Relaxed structures from a DFT study of the reaction HfCl3* → HfCl2* + Cl* (further dissociation; following HfCl4 → HfCl3* + Cl*; the grafted Hf is bonded to two Si of the surface) on bare Si(100), with buckled dimers (p(2×2))

They can include metastable forms and reference structures, such as a clean host or a free molecule. Learned potentials proposed many of the starting structures, and made any amorphous part.

A slab (Cl4H16HfSi56), relaxed in r2SCAN+rVV10 with the first 32 atoms held:
77
Lattice="10.8715 0 0 0 10.8715 0 0 0 25" pbc="T T F"
H 0.814 0.797 6.007
H 6.227 0.815 6
H 1.92 1.904 6.007
H 7.338 1.927 6
H 3.515 3.532 6.007
H 8.969 3.509 6
H 4.622 4.638 6.007
H 10.08 4.62 6
H 6.25 6.233 6.007
H 0.791 6.251 6
H 7.356 7.339 6.007
H 1.903 7.362 6
H 3.533 8.945 6
H 8.951 8.968 6.007
H 4.644 10.056 6
H 10.057 10.074 6.007
Si 0 0 6.928
Si 5.436 0 6.928
Si 2.718 2.718 6.928
Si 8.154 2.718 6.928
Si 0 5.436 6.928
Si 5.436 5.436 6.928
Si 2.718 8.154 6.928
Si 8.154 8.154 6.928
Si 4.077 1.359 8.287
Si 9.513 1.359 8.287
Si 1.359 4.077 8.287
Si 6.795 4.077 8.287
Si 4.077 6.795 8.287
Si 9.513 6.795 8.287
Si 1.359 9.513 8.287
Si 6.795 9.513 8.287
Si 8.134 0.031 9.642
Si 5.475 2.674 9.65
Si 10.841 2.743 9.639
Si 8.159 5.414 9.647
Si 2.703 5.454 9.64
Si 0.03 8.139 9.646
Si 5.401 8.182 9.639
Si 2.751 10.84 9.652
Si 1.353 1.355 10.905
Si 4.105 4.081 10.904
Si 6.764 6.795 10.912
Si 9.519 9.531 10.915
Si 6.794 1.332 11.115
Si 9.47 4.043 11.08
Si 1.396 6.821 11.076
Si 4.098 9.521 11.112
Si 2.738 2.705 12.195
Si 8.065 8.238 12.18
Si 10.826 0.073 12.258
Si 5.391 5.469 12.256
Si 10.855 5.448 12.38
Si 8.134 2.677 12.538
Si 2.778 8.145 12.523
Si 5.499 10.806 12.559
Si 9.4 6.903 13.525
Si 1.423 4.023 13.596
Si 4.068 1.463 13.738
Si 6.671 4.149 13.716
Si 1.286 9.588 13.704
Si 9.508 1.206 13.843
Si 4.229 6.757 13.831
Si 6.919 9.37 13.879
Si 2.007 0.774 14.533
Si 7.594 6.046 14.73
Si 10.215 8.739 14.716
Si 0.347 2.379 15.041
Si 4.817 3.335 14.968
Si 3.087 5.042 15.041
Si 5.916 7.692 15.292
Si 8.577 10.395 15.3
Hf 0.703 4.812 16.248
Cl 8.955 4.982 16.365
Cl 0.473 7.385 16.375
Cl 5.383 2.755 16.878
Cl 1.268 4.24 18.376

A slab (Cl4H16HfSi56), relaxed in r2SCAN+rVV10 with the first 32 atoms held:
77
Lattice="10.8715 0 0 0 10.8715 0 0 0 25" pbc="T T F"
H 0.814 0.797 6.007
H 6.227 0.815 6
H 1.92 1.904 6.007
H 7.338 1.927 6
H 3.515 3.532 6.007
H 8.969 3.509 6
H 4.622 4.638 6.007
H 10.08 4.62 6
H 6.25 6.233 6.007
H 0.791 6.251 6
H 7.356 7.339 6.007
H 1.903 7.362 6
H 3.533 8.945 6
H 8.951 8.968 6.007
H 4.644 10.056 6
H 10.057 10.074 6.007
Si 0 0 6.928
Si 5.436 0 6.928
Si 2.718 2.718 6.928
Si 8.154 2.718 6.928
Si 0 5.436 6.928
Si 5.436 5.436 6.928
Si 2.718 8.154 6.928
Si 8.154 8.154 6.928
Si 4.077 1.359 8.287
Si 9.513 1.359 8.287
Si 1.359 4.077 8.287
Si 6.795 4.077 8.287
Si 4.077 6.795 8.287
Si 9.513 6.795 8.287
Si 1.359 9.513 8.287
Si 6.795 9.513 8.287
Si 8.139 0.03 9.643
Si 5.479 2.673 9.642
Si 10.839 2.744 9.643
Si 2.698 5.452 9.638
Si 0.03 8.136 9.639
Si 5.406 8.18 9.642
Si 8.158 5.416 9.654
Si 2.748 10.844 9.652
Si 1.348 1.354 10.912
Si 4.1 4.07 10.891
Si 6.772 6.804 10.929
Si 9.53 9.53 10.911
Si 6.808 1.347 11.11
Si 9.471 4.046 11.09
Si 1.373 6.806 11.072
Si 4.099 9.525 11.105
Si 2.731 2.709 12.193
Si 5.384 5.457 12.246
Si 8.095 8.238 12.2
Si 10.823 0.072 12.267
Si 10.842 5.44 12.41
Si 2.751 8.147 12.487
Si 5.506 10.828 12.535
Si 8.147 2.68 12.557
Si 1.438 4.029 13.612
Si 9.409 6.901 13.59
Si 4.079 1.465 13.717
Si 6.65 4.127 13.738
Si 1.264 9.552 13.691
Si 4.172 6.745 13.782
Si 9.51 1.192 13.869
Si 6.954 9.439 13.854
Si 2.042 0.716 14.49
Si 7.401 6.179 14.523
Si 10.271 8.678 14.838
Si 0.411 2.323 15.02
Si 4.786 3.337 14.976
Si 3.08 5.062 15.051
Si 5.844 7.76 15.152
Si 8.596 10.388 15.347
Hf 0.765 4.618 16.385
Cl 0.487 7.474 16.419
Cl 9.258 4.812 16.503
Cl 5.354 2.735 16.877
Cl 1.503 4.006 18.453

A slab (Cl4H16HfSi56), relaxed in r2SCAN+rVV10 with the first 32 atoms held:
77
Lattice="10.8715 0 0 0 10.8715 0 0 0 25" pbc="T T F"
H 0.814 0.797 6.007
H 6.227 0.815 6
H 1.92 1.904 6.007
H 7.338 1.927 6
H 3.515 3.532 6.007
H 8.969 3.509 6
H 4.622 4.638 6.007
H 10.08 4.62 6
H 6.25 6.233 6.007
H 0.791 6.251 6
H 7.356 7.339 6.007
H 1.903 7.362 6
H 3.533 8.945 6
H 8.951 8.968 6.007
H 4.644 10.056 6
H 10.057 10.074 6.007
Si 0 0 6.928
Si 5.436 0 6.928
Si 2.718 2.718 6.928
Si 8.154 2.718 6.928
Si 0 5.436 6.928
Si 5.436 5.436 6.928
Si 2.718 8.154 6.928
Si 8.154 8.154 6.928
Si 4.077 1.359 8.287
Si 9.513 1.359 8.287
Si 1.359 4.077 8.287
Si 6.795 4.077 8.287
Si 4.077 6.795 8.287
Si 9.513 6.795 8.287
Si 1.359 9.513 8.287
Si 6.795 9.513 8.287
Si 8.141 0.027 9.644
Si 5.481 2.676 9.641
Si 10.84 2.747 9.643
Si 8.158 5.417 9.65
Si 2.697 5.455 9.64
Si 0.028 8.14 9.648
Si 5.405 8.175 9.643
Si 2.748 10.836 9.646
Si 1.359 1.354 10.896
Si 4.103 4.074 10.888
Si 6.765 6.79 10.928
Si 9.527 9.532 10.928
Si 6.814 1.351 11.104
Si 9.486 4.072 11.088
Si 1.367 6.803 11.082
Si 4.079 9.502 11.103
Si 2.73 2.717 12.176
Si 8.1 8.208 12.208
Si 10.84 0.083 12.27
Si 5.372 5.459 12.26
Si 10.86 5.441 12.447
Si 8.158 2.713 12.532
Si 2.744 8.116 12.517
Si 5.485 10.822 12.495
Si 1.45 4.005 13.631
Si 4.081 1.449 13.673
Si 6.669 4.136 13.729
Si 9.416 6.885 13.671
Si 1.29 9.56 13.733
Si 9.563 1.288 13.847
Si 4.152 6.705 13.838
Si 6.889 9.41 13.811
Si 2.034 0.747 14.466
Si 7.373 6.199 14.545
Si 10.057 8.947 14.537
Si 4.835 3.276 14.946
Si 0.454 2.341 15.069
Si 3.119 4.941 15.064
Si 5.817 7.773 15.184
Si 8.501 10.504 15.205
Cl 9.333 4.579 16.42
Hf 0.867 4.662 16.597
Cl 0.843 7.051 16.556
Cl 5.432 2.627 16.823
Cl 1.533 3.975 18.674

A slab (Cl4H16HfSi56), relaxed in r2SCAN+rVV10 with the first 32 atoms held:
77
Lattice="10.8715 0 0 0 10.8715 0 0 0 25" pbc="T T F"
H 0.814 0.798 6.007
H 6.227 0.815 6
H 1.92 1.904 6.007
H 7.338 1.927 6
H 3.515 3.532 6.007
H 8.969 3.509 6
H 4.622 4.638 6.007
H 10.08 4.62 6
H 6.25 6.233 6.007
H 0.791 6.251 6
H 7.356 7.339 6.007
H 1.903 7.362 6
H 3.533 8.945 6
H 8.951 8.968 6.007
H 4.644 10.056 6
H 10.057 10.074 6.007
Si 0 0 6.928
Si 5.436 0 6.928
Si 2.718 2.718 6.928
Si 8.154 2.718 6.928
Si 0 5.436 6.928
Si 5.436 5.436 6.928
Si 2.718 8.154 6.928
Si 8.154 8.154 6.928
Si 4.077 1.359 8.287
Si 9.513 1.359 8.287
Si 1.359 4.077 8.287
Si 6.795 4.077 8.287
Si 4.077 6.795 8.287
Si 9.513 6.795 8.287
Si 1.359 9.513 8.287
Si 6.795 9.513 8.287
Si 2.724 0.002 9.648
Si 5.48 2.667 9.635
Si 10.842 2.761 9.644
Si 8.183 5.42 9.642
Si 2.699 5.454 9.637
Si 5.396 8.196 9.639
Si 8.143 10.869 9.648
Si 0.029 8.111 9.65
Si 1.339 1.385 10.931
Si 4.072 4.038 10.876
Si 6.789 6.809 10.887
Si 9.503 9.469 10.935
Si 6.815 1.331 11.092
Si 9.528 4.106 11.1
Si 1.368 6.782 11.098
Si 4.058 9.538 11.085
Si 5.428 5.422 12.143
Si 10.851 10.865 12.227
Si 2.686 2.771 12.256
Si 8.102 8.138 12.291
Si 5.427 0.002 12.504
Si 8.191 2.697 12.466
Si 0.031 5.435 12.541
Si 2.713 8.171 12.483
Si 6.718 4.119 13.641
Si 4.181 6.705 13.624
Si 4.027 1.485 13.729
Si 1.21 9.538 13.742
Si 9.675 1.369 13.768
Si 1.443 3.998 13.832
Si 9.555 6.954 13.803
Si 6.755 9.393 13.82
Si 1.976 0.724 14.519
Si 7.512 6.128 14.479
Si 8.836 10.198 14.512
Si 4.905 3.331 14.925
Si 3.227 5.04 15.019
Si 5.832 7.62 15.1
Si 0.44 2.318 15.212
Si 10.43 8.652 15.201
Cl 3.301 9.307 16.6
Cl 5.564 2.705 16.791
Hf 3.616 6.968 16.916
Cl 1.49 6.547 17.766
Cl 5.012 6.267 18.602

A slab (Cl4H16HfSi56), relaxed in r2SCAN+rVV10 with the first 32 atoms held:
77
Lattice="10.8715 0 0 0 10.8715 0 0 0 25" pbc="T T F"
H 0.814 0.798 6.007
H 6.227 0.815 6
H 1.92 1.904 6.007
H 7.338 1.927 6
H 3.515 3.532 6.007
H 8.969 3.509 6
H 4.622 4.638 6.007
H 10.08 4.62 6
H 6.25 6.233 6.007
H 0.791 6.251 6
H 7.356 7.339 6.007
H 1.903 7.362 6
H 3.533 8.945 6
H 8.951 8.968 6.007
H 4.644 10.056 6
H 10.057 10.074 6.007
Si 0 0 6.928
Si 5.436 0 6.928
Si 2.718 2.718 6.928
Si 8.154 2.718 6.928
Si 0 5.436 6.928
Si 5.436 5.436 6.928
Si 2.718 8.154 6.928
Si 8.154 8.154 6.928
Si 4.077 1.359 8.287
Si 9.513 1.359 8.287
Si 1.359 4.077 8.287
Si 6.795 4.077 8.287
Si 4.077 6.795 8.287
Si 9.513 6.795 8.287
Si 1.359 9.513 8.287
Si 6.795 9.513 8.287
Si 2.725 0.001 9.649
Si 5.479 2.668 9.637
Si 10.842 2.76 9.644
Si 8.184 5.42 9.642
Si 2.697 5.455 9.638
Si 5.396 8.196 9.64
Si 8.142 10.869 9.648
Si 0.029 8.113 9.65
Si 1.341 1.387 10.931
Si 4.072 4.04 10.877
Si 6.788 6.809 10.889
Si 9.506 9.472 10.935
Si 6.816 1.332 11.092
Si 9.527 4.104 11.1
Si 1.369 6.783 11.098
Si 4.058 9.538 11.087
Si 5.426 5.423 12.145
Si 10.852 10.867 12.227
Si 2.687 2.772 12.259
Si 8.105 8.139 12.29
Si 5.427 0.004 12.505
Si 8.194 2.696 12.467
Si 0.032 5.433 12.54
Si 2.712 8.172 12.484
Si 6.719 4.119 13.64
Si 4.179 6.706 13.627
Si 4.03 1.487 13.73
Si 1.211 9.543 13.741
Si 9.677 1.367 13.769
Si 1.443 3.996 13.835
Si 9.561 6.955 13.802
Si 6.757 9.392 13.817
Si 1.979 0.726 14.524
Si 7.516 6.129 14.47
Si 8.838 10.196 14.513
Si 4.909 3.331 14.926
Si 3.228 5.038 15.022
Si 5.838 7.618 15.101
Si 0.439 2.318 15.22
Si 10.435 8.651 15.2
Cl 3.327 9.328 16.58
Cl 5.569 2.715 16.795
Hf 3.617 6.983 16.9
Cl 1.464 6.599 17.708
Cl 4.976 6.281 18.614

A slab (Cl4H16HfSi56), relaxed in r2SCAN+rVV10 with the first 32 atoms held:
77
Lattice="10.8715 0 0 0 10.8715 0 0 0 25" pbc="T T F"
H 0.814 0.798 6.007
H 6.227 0.815 6
H 1.92 1.904 6.007
H 7.338 1.927 6
H 3.515 3.532 6.007
H 8.969 3.509 6
H 4.622 4.638 6.007
H 10.08 4.62 6
H 6.25 6.233 6.007
H 0.791 6.251 6
H 7.356 7.339 6.007
H 1.903 7.362 6
H 3.533 8.945 6
H 8.951 8.968 6.007
H 4.644 10.056 6
H 10.057 10.074 6.007
Si 0 0 6.928
Si 5.436 0 6.928
Si 2.718 2.718 6.928
Si 8.154 2.718 6.928
Si 0 5.436 6.928
Si 5.436 5.436 6.928
Si 2.718 8.154 6.928
Si 8.154 8.154 6.928
Si 4.077 1.359 8.287
Si 9.513 1.359 8.287
Si 1.359 4.077 8.287
Si 6.795 4.077 8.287
Si 4.077 6.795 8.287
Si 9.513 6.795 8.287
Si 1.359 9.513 8.287
Si 6.795 9.513 8.287
Si 8.129 0.017 9.648
Si 5.465 2.688 9.637
Si 10.859 2.73 9.645
Si 8.187 5.405 9.641
Si 2.694 5.469 9.64
Si 0.012 8.14 9.649
Si 5.408 8.179 9.641
Si 2.748 10.845 9.646
Si 1.364 1.345 10.925
Si 4.066 4.061 10.894
Si 6.797 6.787 10.897
Si 9.508 9.519 10.946
Si 6.789 1.354 11.089
Si 9.526 4.069 11.084
Si 1.36 6.816 11.083
Si 4.086 9.513 11.097
Si 2.719 2.72 12.226
Si 5.443 5.415 12.196
Si 10.868 0.009 12.278
Si 8.088 8.177 12.254
Si 5.419 0.021 12.51
Si 8.196 2.68 12.479
Si 0.027 5.43 12.474
Si 2.703 8.174 12.501
Si 3.917 1.401 13.729
Si 1.444 3.996 13.727
Si 6.716 4.074 13.69
Si 4.16 6.689 13.662
Si 9.49 6.877 13.732
Si 9.574 1.249 13.779
Si 6.911 9.534 13.772
Si 1.397 9.696 13.801
Si 7.457 6.109 14.505
Si 10.178 8.969 14.515
Si 0.537 2.186 14.941
Si 4.91 3.191 14.901
Si 3.198 4.909 15.016
Si 5.87 7.78 14.991
Si 2.274 0.517 15.191
Si 8.564 10.488 15.178
Hf 4.078 6.745 16.636
Cl 5.553 2.576 16.775
Cl 10.786 2.887 16.805
Cl 2.387 8.211 17.146
Cl 5.118 5.794 18.447

A slab (Cl4H16HfSi56), relaxed in r2SCAN+rVV10 with the first 32 atoms held:
77
Lattice="10.8715 0 0 0 10.8715 0 0 0 25" pbc="T T F"
H 0.814 0.798 6.007
H 6.227 0.815 6
H 1.92 1.904 6.007
H 7.338 1.927 6
H 3.515 3.532 6.007
H 8.969 3.509 6
H 4.622 4.638 6.007
H 10.08 4.62 6
H 6.25 6.233 6.007
H 0.791 6.251 6
H 7.356 7.339 6.007
H 1.903 7.362 6
H 3.533 8.945 6
H 8.951 8.968 6.007
H 4.644 10.056 6
H 10.057 10.074 6.007
Si 0 0 6.928
Si 5.436 0 6.928
Si 2.718 2.718 6.928
Si 8.154 2.718 6.928
Si 0 5.436 6.928
Si 5.436 5.436 6.928
Si 2.718 8.154 6.928
Si 8.154 8.154 6.928
Si 4.077 1.359 8.287
Si 9.513 1.359 8.287
Si 1.359 4.077 8.287
Si 6.795 4.077 8.287
Si 4.077 6.795 8.287
Si 9.513 6.795 8.287
Si 1.359 9.513 8.287
Si 6.795 9.513 8.287
Si 8.126 0.019 9.639
Si 5.465 2.687 9.631
Si 8.184 5.409 9.645
Si 2.696 5.471 9.636
Si 0.022 8.135 9.64
Si 5.398 8.184 9.646
Si 10.86 2.727 9.651
Si 2.74 10.853 9.659
Si 4.078 4.071 10.883
Si 6.794 6.8 10.899
Si 9.518 9.522 10.915
Si 1.355 1.348 10.958
Si 6.782 1.349 11.078
Si 9.526 4.067 11.085
Si 1.368 6.815 11.081
Si 4.07 9.513 11.113
Si 2.728 2.743 12.236
Si 5.445 5.422 12.202
Si 8.096 8.205 12.218
Si 10.868 10.854 12.29
Si 5.429 0.012 12.511
Si 8.189 2.669 12.464
Si 0.013 5.451 12.468
Si 2.685 8.172 12.529
Si 3.94 1.417 13.729
Si 6.707 4.046 13.69
Si 4.155 6.685 13.674
Si 9.489 6.941 13.672
Si 9.465 1.168 13.794
Si 1.471 4.073 13.751
Si 1.258 9.596 13.823
Si 6.966 9.568 13.761
Si 7.486 6.087 14.419
Si 0.645 2.013 14.486
Si 4.902 3.201 14.934
Si 5.933 7.771 14.906
Si 10.21 8.777 14.986
Si 2.239 0.48 15.062
Si 3.211 4.948 15.094
Si 8.515 10.482 15.316
Hf 4.31 6.753 16.672
Cl 5.55 2.53 16.785
Cl 10.635 7.925 16.847
Cl 3.076 8.534 17.4
Cl 5.547 5.757 18.329

A slab (Cl4H16HfSi56), relaxed in r2SCAN+rVV10 with the first 32 atoms held:
77
Lattice="10.8715 0 0 0 10.8715 0 0 0 25" pbc="T T F"
H 0.814 0.798 6.007
H 6.227 0.815 6
H 1.92 1.904 6.007
H 7.338 1.927 6
H 3.515 3.532 6.007
H 8.969 3.509 6
H 4.622 4.638 6.007
H 10.08 4.62 6
H 6.25 6.233 6.007
H 0.791 6.251 6
H 7.356 7.339 6.007
H 1.903 7.362 6
H 3.533 8.945 6
H 8.951 8.968 6.007
H 4.644 10.056 6
H 10.057 10.074 6.007
Si 0 0 6.928
Si 5.436 0 6.928
Si 2.718 2.718 6.928
Si 8.154 2.718 6.928
Si 0 5.436 6.928
Si 5.436 5.436 6.928
Si 2.718 8.154 6.928
Si 8.154 8.154 6.928
Si 4.077 1.359 8.287
Si 9.513 1.359 8.287
Si 1.359 4.077 8.287
Si 6.795 4.077 8.287
Si 4.077 6.795 8.287
Si 9.513 6.795 8.287
Si 1.359 9.513 8.287
Si 6.795 9.513 8.287
Si 5.473 2.683 9.636
Si 10.843 2.754 9.637
Si 8.181 5.417 9.638
Si 2.694 5.466 9.641
Si 5.393 8.192 9.636
Si 2.725 10.859 9.648
Si 0.029 8.12 9.654
Si 8.149 10.867 9.657
Si 1.329 1.367 10.918
Si 4.064 4.052 10.884
Si 6.778 6.798 10.882
Si 9.53 9.486 10.961
Si 6.814 1.347 11.078
Si 9.531 4.104 11.086
Si 1.372 6.8 11.106
Si 4.052 9.514 11.091
Si 2.681 2.749 12.215
Si 5.424 5.428 12.172
Si 8.102 8.129 12.266
Si 0.008 10.865 12.285
Si 5.403 0.028 12.464
Si 8.21 2.695 12.455
Si 0.034 5.433 12.522
Si 2.694 8.181 12.532
Si 6.735 4.109 13.634
Si 3.951 1.448 13.678
Si 4.176 6.7 13.674
Si 6.807 9.476 13.736
Si 9.714 1.431 13.796
Si 1.401 3.933 13.778
Si 9.558 6.95 13.791
Si 1.268 9.617 13.817
Si 7.537 6.103 14.505
Si 8.876 10.26 14.499
Si 4.956 3.212 14.863
Si 2.138 0.642 14.967
Si 3.213 4.889 14.992
Si 5.893 7.736 15.033
Si 10.42 8.667 15.157
Si 0.442 2.358 15.287
Cl 5.699 2.52 16.673
Hf 4.131 6.62 16.688
Cl 2.897 0.169 16.851
Cl 2.323 7.78 17.469
Cl 5.295 5.574 18.365

A slab (Cl4H16HfSi56), relaxed in r2SCAN+rVV10 with the first 32 atoms held:
77
Lattice="10.8715 0 0 0 10.8715 0 0 0 25" pbc="T T F"
H 0.814 0.798 6.007
H 6.227 0.815 6
H 1.92 1.904 6.007
H 7.338 1.927 6
H 3.515 3.532 6.007
H 8.969 3.509 6
H 4.622 4.638 6.007
H 10.08 4.62 6
H 6.25 6.233 6.007
H 0.791 6.251 6
H 7.356 7.339 6.007
H 1.903 7.362 6
H 3.533 8.945 6
H 8.951 8.968 6.007
H 4.644 10.056 6
H 10.057 10.074 6.007
Si 0 0 6.928
Si 5.436 0 6.928
Si 2.718 2.718 6.928
Si 8.154 2.718 6.928
Si 0 5.436 6.928
Si 5.436 5.436 6.928
Si 2.718 8.154 6.928
Si 8.154 8.154 6.928
Si 4.077 1.359 8.287
Si 9.513 1.359 8.287
Si 1.359 4.077 8.287
Si 6.795 4.077 8.287
Si 4.077 6.795 8.287
Si 9.513 6.795 8.287
Si 1.359 9.513 8.287
Si 6.795 9.513 8.287
Si 8.136 0.012 9.64
Si 5.475 2.681 9.629
Si 8.181 5.412 9.644
Si 2.704 5.461 9.638
Si 0.03 8.121 9.635
Si 5.394 8.188 9.646
Si 10.851 2.737 9.654
Si 2.727 10.867 9.659
Si 4.09 4.06 10.886
Si 6.792 6.804 10.899
Si 9.529 9.505 10.908
Si 1.345 1.364 10.967
Si 6.8 1.35 11.077
Si 9.515 4.077 11.093
Si 1.368 6.797 11.08
Si 4.06 9.53 11.101
Si 2.706 2.774 12.243
Si 5.446 5.426 12.199
Si 8.095 8.209 12.213
Si 10.829 0.005 12.282
Si 5.437 0.013 12.494
Si 8.192 2.668 12.482
Si 0.016 5.441 12.483
Si 2.686 8.175 12.501
Si 4.014 1.479 13.721
Si 6.698 4.051 13.696
Si 4.149 6.698 13.656
Si 9.478 6.94 13.665
Si 9.533 1.219 13.807
Si 1.42 4.009 13.775
Si 1.198 9.531 13.8
Si 6.961 9.574 13.754
Si 7.48 6.089 14.406
Si 1.961 0.734 14.511
Si 5.933 7.771 14.9
Si 0.395 2.295 15.034
Si 4.865 3.293 14.962
Si 10.137 8.796 14.996
Si 3.148 5.01 15.071
Si 8.495 10.535 15.274
Hf 4.201 6.873 16.62
Cl 5.489 2.639 16.825
Cl 10.58 7.94 16.848
Cl 3 8.778 17.078
Cl 5.281 5.945 18.421
